Relaxed structures from a DFT study of one Mn atom on free-standing monolayer GaS with one S vacancy in the upper face

They can include metastable forms and reference structures, such as a clean host or a free molecule. Learned potentials proposed many of the starting structures, and made any amorphous part.

A slab (Ga32MnS31, net moment 1 μB), relaxed in r2SCAN+rVV10:
64
Lattice="14.3082 0 0 -7.1541 12.3913 0 0 0 19" pbc="T T F"
S -0.002 0.001 6.998
S -1.79 3.112 7.021
S 1.786 3.11 7.023
S -0.001 6.199 7.047
S -5.357 9.288 7.024
S -1.788 9.293 7.046
S 1.784 9.293 7.046
S 5.353 9.288 7.024
S -3.569 12.385 7.025
S 3.564 12.384 7.021
S 7.152 0.003 7.056
S 5.363 3.098 7.053
S 8.941 3.098 7.054
S 3.578 6.195 7.056
S 7.153 6.196 7.052
S 10.728 6.195 7.055
Ga 1.787 1.034 8.081
Ga 5.355 1.03 8.121
Ga 8.949 1.029 8.119
Ga 12.515 1.034 8.075
Ga -0.002 4.129 8.111
Ga 3.568 4.126 8.12
Ga 7.152 4.131 8.125
Ga 10.737 4.126 8.119
Ga -1.789 7.23 8.122
Ga 1.786 7.229 8.121
Ga 5.366 7.237 8.12
Ga 8.94 7.237 8.12
Ga -3.58 10.327 8.111
Ga -0.002 10.325 8.121
Ga 3.576 10.327 8.111
Ga 7.152 10.326 8.079
Ga 1.724 0.997 10.522
Ga 12.576 0.999 10.514
Ga 7.154 10.397 10.519
Ga 5.356 1.032 10.56
Ga 8.949 1.032 10.559
Ga -0.001 4.127 10.552
Ga 3.571 4.125 10.56
Ga 7.152 4.131 10.564
Ga 10.734 4.125 10.559
Ga -1.79 7.23 10.559
Ga 1.787 7.229 10.559
Ga 5.368 7.236 10.56
Ga 8.938 7.235 10.56
Ga -3.582 10.328 10.552
Ga -0.002 10.326 10.559
Ga 3.578 10.328 10.553
S 3.559 0 11.625
S 7.153 0.002 11.63
S 10.747 0 11.625
S -1.781 3.084 11.624
S 1.778 3.086 11.626
S 5.361 3.097 11.636
S 8.944 3.097 11.634
S -0.001 6.193 11.629
S 3.577 6.196 11.63
S 7.153 6.199 11.636
S 10.729 6.195 11.629
S -5.375 9.308 11.625
S -1.793 9.296 11.631
S 1.79 9.296 11.63
S 5.371 9.309 11.625
Mn 14.299 0.002 12.002

A slab (Ga32MnS31, net moment 1 μB), relaxed in r2SCAN+rVV10:
64
Lattice="14.3082 0 0 -7.1541 12.3913 0 0 0 19" pbc="T T F"
S -7.107 12.357 6.923
S 3.615 0.005 7.025
S -5.328 9.263 7.017
S 5.331 9.269 7.033
S 3.566 12.37 7.037
S 7.17 0.011 7.099
S 1.759 3.119 7.123
S 5.374 3.112 7.108
S 8.974 3.11 7.143
S -0.018 6.184 7.124
S 3.564 6.186 7.099
S 7.161 6.19 7.095
S -1.787 9.289 7.08
S 1.766 9.284 7.066
S 12.536 3.053 7.187
S 10.741 6.159 7.172
Ga 7.164 10.306 8.036
Ga 12.573 0.902 8.116
Ga 1.793 0.994 8.08
Ga 5.364 7.229 8.148
Ga -3.58 10.338 8.118
Ga 3.56 10.318 8.134
Ga 5.37 1.034 8.153
Ga 8.975 1.023 8.168
Ga -0.016 4.139 8.24
Ga 3.566 4.124 8.161
Ga 7.168 4.138 8.189
Ga -1.788 7.246 8.196
Ga 1.778 7.236 8.163
Ga 8.938 7.245 8.17
Ga -0.004 10.326 8.156
Ga 10.763 4.096 8.26
Ga 12.862 0.456 10.493
Ga 1.673 0.951 10.525
Ga 7.004 10.467 10.493
Ga 5.363 1.05 10.59
Ga 9.012 1.028 10.602
Ga 3.609 4.144 10.598
Ga 7.18 4.146 10.629
Ga 5.363 7.233 10.585
Ga -1.816 7.3 10.631
Ga 1.786 7.281 10.599
Ga 8.895 7.322 10.607
Ga 3.538 10.326 10.579
Ga -3.627 10.385 10.56
Ga -0.024 10.35 10.597
Ga 10.755 4.131 10.707
Ga -0.049 4.298 10.68
S 3.529 0.051 11.636
S 5.34 9.294 11.638
S 8.824 9.452 11.606
S 3.657 12.373 11.632
S 7.169 0.026 11.655
S 5.371 3.108 11.688
S 8.95 3.083 11.718
S 1.751 3.177 11.739
S 3.566 6.206 11.667
S 7.148 6.223 11.684
S -3.622 6.274 11.681
S 0.003 6.342 11.73
S 1.764 9.326 11.682
S -1.849 9.371 11.673
S -1.736 3.354 11.968
Mn -0.108 1.686 12.077

A slab (Ga32MnS31, net moment 1 μB), relaxed in r2SCAN+rVV10:
64
Lattice="14.3082 0 0 -7.1541 12.3913 0 0 0 19" pbc="T T F"
S -7.1 12.366 6.926
S -1.774 3.118 7.036
S 1.794 3.138 7.035
S 8.96 9.257 7.026
S -3.531 12.374 7.018
S 5.376 3.094 7.096
S 8.949 3.064 7.144
S -0.001 6.219 7.067
S 3.58 6.21 7.099
S 7.148 6.18 7.109
S 10.732 6.176 7.099
S -1.782 9.294 7.081
S 1.791 9.314 7.124
S 5.333 9.307 7.121
S 7.193 0.009 7.173
S 10.78 0.009 7.187
Ga 1.812 1.033 8.042
Ga 12.661 1.053 8.117
Ga 0.001 4.148 8.136
Ga 3.577 4.13 8.149
Ga -3.587 10.323 8.12
Ga 7.191 10.34 8.079
Ga 5.35 1.027 8.171
Ga 7.157 4.113 8.19
Ga 10.758 4.106 8.168
Ga -1.789 7.231 8.157
Ga 1.779 7.233 8.162
Ga 5.367 7.24 8.16
Ga 8.946 7.223 8.154
Ga -0.013 10.316 8.196
Ga 3.564 10.336 8.238
Ga 8.991 1.021 8.261
Ga 13.193 1.028 10.494
Ga 1.589 1.091 10.499
Ga 7.169 10.461 10.524
Ga 5.262 1.026 10.607
Ga 3.574 4.129 10.585
Ga 7.156 4.1 10.63
Ga 10.772 4.072 10.602
Ga -0.017 4.162 10.581
Ga -1.819 7.236 10.597
Ga 1.744 7.204 10.598
Ga 5.372 7.193 10.597
Ga 8.928 7.222 10.59
Ga -3.652 10.34 10.561
Ga -0.073 10.313 10.632
Ga 8.957 1.011 10.708
Ga 3.411 10.285 10.678
S 3.383 0.023 11.608
S -1.732 3.04 11.635
S 1.778 3.121 11.641
S 8.876 9.308 11.637
S 7.066 -0.001 11.682
S 5.341 3.089 11.685
S 8.961 3.099 11.719
S -0.037 6.201 11.682
S 3.565 6.2 11.667
S 7.15 6.185 11.688
S 10.718 6.169 11.655
S 1.668 9.218 11.73
S -1.884 9.307 11.673
S 5.282 9.287 11.736
S 3.384 12.215 11.968
Mn 5.643 11.645 12.074

A slab (Ga32MnS31, net moment 1 μB), relaxed in r2SCAN+rVV10:
64
Lattice="14.3082 0 0 -7.1541 12.3913 0 0 0 19" pbc="T T F"
Mn -0.49 1.929 6.79
S -1.836 3.721 6.972
S -6.909 12.219 7.164
S -3.467 12.357 7.435
S 7.206 0.004 7.517
S 1.687 3.057 7.482
S 5.356 3.101 7.479
S 8.922 3.092 7.491
S 3.585 6.207 7.51
S 7.153 6.223 7.509
S 0.064 6.333 7.471
S -1.766 9.318 7.484
S 1.829 9.333 7.516
S 3.62 12.387 7.518
S 10.675 6.289 7.554
S -5.376 9.312 7.568
S 5.359 9.304 7.564
Ga 1.871 0.898 8.522
Ga 10.734 4.155 8.481
Ga -0.115 4.283 8.497
Ga 5.403 1.03 8.564
Ga 8.986 1.032 8.593
Ga 3.585 4.144 8.555
Ga 7.143 4.157 8.565
Ga 5.376 7.232 8.616
Ga -1.776 7.277 8.566
Ga 1.826 7.288 8.603
Ga 8.902 7.271 8.646
Ga -3.541 10.323 8.598
Ga 0.022 10.326 8.59
Ga 3.581 10.351 8.648
Ga 7.138 10.358 8.638
Ga 12.539 1.004 8.689
Ga -0.07 4.036 10.935
Ga 10.78 4.041 10.946
Ga 1.657 0.695 10.974
Ga 5.352 1.018 10.996
Ga 8.953 1.015 11.03
Ga 3.525 4.062 10.998
Ga 7.136 4.163 11.005
Ga -1.767 7.203 10.999
Ga 1.794 7.201 11.03
Ga -3.548 10.292 11.045
Ga 0.012 10.293 11.034
Ga 5.398 7.293 11.057
Ga 8.905 7.287 11.068
Ga 3.57 10.328 11.09
Ga 7.216 10.87 11.053
Ga 12.623 0.702 11.15
S 1.698 2.904 11.908
S 12.536 2.934 12.03
S 8.945 3.111 12.032
S 0.003 6.098 12.038
S 10.743 6.141 12.007
S 5.466 9.427 12.047
S 5.345 3.089 12.056
S 3.58 6.155 12.068
S 7.145 6.203 12.135
S -1.762 9.245 12.111
S 1.784 9.247 12.13
S -5.393 9.381 12.079
S -3.566 12.369 12.085
S -0.013 12.38 12.073
S 3.5 12.36 12.21

A slab (Ga32MnS31, net moment 3 μB), relaxed in r2SCAN+rVV10:
64
Lattice="14.3082 0 0 -7.1541 12.3913 0 0 0 19" pbc="T T F"
Mn 5.317 11.38 6.349
S 7.172 12.34 7.904
S 7.174 0.005 8.043
S 1.787 3.137 7.961
S 5.38 3.099 8.013
S 8.968 3.085 8.036
S -0.01 6.203 8.019
S 3.568 6.204 8.015
S 7.161 6.185 8.021
S -1.794 9.296 8.013
S 1.784 9.304 8.03
S 5.333 9.31 8.018
S 8.947 9.27 7.982
S -3.548 12.389 7.958
S -1.764 3.057 8.069
S 10.734 6.167 8.055
S 3.634 12.37 8.122
Ga 1.844 1.073 9.045
Ga 5.357 1.032 9.089
Ga 0.018 4.143 9.117
Ga 3.575 4.125 9.073
Ga 7.169 4.117 9.101
Ga 10.759 4.103 9.145
Ga -1.792 7.236 9.107
Ga 1.77 7.23 9.102
Ga 5.366 7.177 9.098
Ga 8.949 7.23 9.106
Ga -3.59 10.335 9.069
Ga -0.017 10.322 9.111
Ga 7.19 10.303 9.128
Ga 12.644 1.018 9.219
Ga 8.918 1.056 9.153
Ga 3.535 10.28 9.203
Ga 5.296 1.039 11.53
Ga 1.504 1.098 11.508
Ga 3.572 4.13 11.512
Ga 7.182 4.112 11.541
Ga 1.756 7.241 11.545
Ga 5.362 7.237 11.541
Ga -1.82 7.257 11.544
Ga 8.908 7.283 11.546
Ga -0.047 10.334 11.55
Ga -3.671 10.378 11.507
Ga 13.105 0.713 11.613
Ga 9.029 1.008 11.596
Ga -0.008 4.144 11.563
Ga 10.8 4.059 11.583
Ga 3.548 10.318 11.639
Ga 6.963 10.561 11.576
S 3.406 0.061 12.529
S 7.133 0.014 12.588
S 10.875 0 12.588
S -1.702 2.972 12.586
S 1.8 3.143 12.612
S 5.364 3.105 12.591
S 8.967 3.083 12.636
S -0.034 6.225 12.618
S 3.562 6.2 12.581
S 7.148 6.189 12.598
S 10.712 6.197 12.593
S -1.874 9.34 12.592
S 1.725 9.293 12.643
S 8.817 9.407 12.558
S 5.333 9.259 12.651

A slab (Ga32MnS31, net moment 1 μB), relaxed in r2SCAN+rVV10:
64
Lattice="14.3082 0 0 -7.1541 12.3913 0 0 0 19" pbc="T T F"
S 7.146 12.385 6.916
S 1.783 3.12 7.421
S 12.503 3.121 7.419
S 5.331 9.265 7.418
S 8.956 9.265 7.419
S -3.559 12.373 7.421
S 3.537 12.373 7.419
S 5.357 3.091 7.473
S 8.931 3.091 7.473
S -0.01 6.185 7.48
S 3.572 6.185 7.489
S 7.144 6.186 7.473
S 10.716 6.185 7.491
S -1.801 9.287 7.48
S 1.781 9.287 7.481
S -0.01 12.389 7.49
Ga 1.687 0.972 8.302
Ga 12.601 0.972 8.296
Ga 7.144 10.424 8.296
Ga 5.342 1.026 8.543
Ga 8.947 1.026 8.544
Ga -0.011 4.103 8.534
Ga 3.562 4.11 8.543
Ga 7.144 4.123 8.547
Ga 10.727 4.109 8.544
Ga -1.797 7.222 8.549
Ga 1.776 7.221 8.548
Ga 5.364 7.232 8.543
Ga 8.924 7.232 8.544
Ga -3.605 10.327 8.534
Ga -0.01 10.316 8.548
Ga 3.585 10.328 8.533
Mn 7.141 12.382 9.824
Ga 5.342 1.032 10.981
Ga 8.946 1.033 10.982
Ga -0.011 4.096 10.981
Ga 3.567 4.107 10.981
Ga 7.144 4.123 10.984
Ga 10.721 4.107 10.983
Ga -1.796 7.222 10.982
Ga 1.776 7.222 10.981
Ga 5.369 7.228 10.982
Ga 8.919 7.228 10.982
Ga -3.61 10.331 10.981
Ga -0.01 10.316 10.981
Ga 3.591 10.332 10.981
Ga 1.651 0.952 11.163
Ga 12.636 0.954 11.169
Ga 7.146 10.463 11.168
S -0.01 6.176 12.047
S 3.572 6.185 12.04
S 10.716 6.185 12.04
S -1.809 9.292 12.048
S 1.79 9.292 12.047
S -0.01 12.39 12.04
S 1.779 3.083 12.079
S 5.356 3.091 12.061
S 8.931 3.091 12.063
S 12.509 3.085 12.084
S 7.144 6.186 12.062
S 5.361 9.288 12.082
S 8.928 9.288 12.084
S -3.593 12.387 12.079
S 3.572 12.387 12.083

A slab (Ga32MnS31, net moment 3 μB), relaxed in r2SCAN+rVV10:
64
Lattice="14.3082 0 0 -7.1541 12.3913 0 0 0 19" pbc="T T F"
Mn 5.737 11.002 6.789
S 4.856 8.942 6.972
S 0.036 0.298 7.166
S -1.805 3.21 7.438
S 7.15 0.003 7.512
S 5.352 3.085 7.511
S 8.954 3.089 7.482
S -3.597 6.239 7.518
S -0.024 6.204 7.485
S 7.179 6.183 7.492
S -5.372 9.333 7.518
S -1.833 9.31 7.518
S 1.646 9.282 7.473
S 3.673 12.326 7.486
S 1.786 3.081 7.568
S 3.533 6.101 7.555
S -3.574 12.382 7.565
Ga 12.606 1.171 8.525
Ga 5.351 7.221 8.482
Ga 3.512 10.152 8.5
Ga 1.777 1.003 8.638
Ga 5.366 1.041 8.618
Ga 8.936 1.034 8.558
Ga 3.568 4.075 8.648
Ga 7.145 4.109 8.567
Ga -0.006 4.164 8.599
Ga 10.724 4.165 8.566
Ga -1.791 7.249 8.592
Ga 1.749 7.216 8.567
Ga 8.931 7.268 8.594
Ga -3.591 10.319 8.649
Ga -0.062 10.33 8.605
Ga 7.178 10.355 8.688
Ga 5.427 7.316 10.948
Ga 3.703 10.314 10.938
Ga 9.038 1.023 11.001
Ga 12.89 1.089 10.977
Ga 7.144 4.1 11.007
Ga 10.76 4.128 10.998
Ga 0.024 4.175 11.047
Ga 8.961 7.249 11.032
Ga -1.758 7.257 11.036
Ga 1.808 7.262 11.001
Ga 0.029 10.346 11.032
Ga 1.296 0.822 11.054
Ga 5.301 1.03 11.059
Ga 3.554 4.071 11.069
Ga -3.567 10.321 11.091
Ga 7.394 10.583 11.149
S 10.955 0.02 11.909
S 3.419 0.023 12.048
S 3.628 6.235 12.009
S 7.15 6.193 12.033
S 1.88 9.346 12.04
S 5.507 9.39 12.033
S 7.197 0.025 12.07
S 1.735 3.034 12.082
S -1.765 3.121 12.087
S 5.373 3.088 12.137
S 8.969 3.086 12.059
S -3.552 6.192 12.075
S 0.037 6.245 12.112
S -1.738 9.315 12.132
S -5.293 9.246 12.211
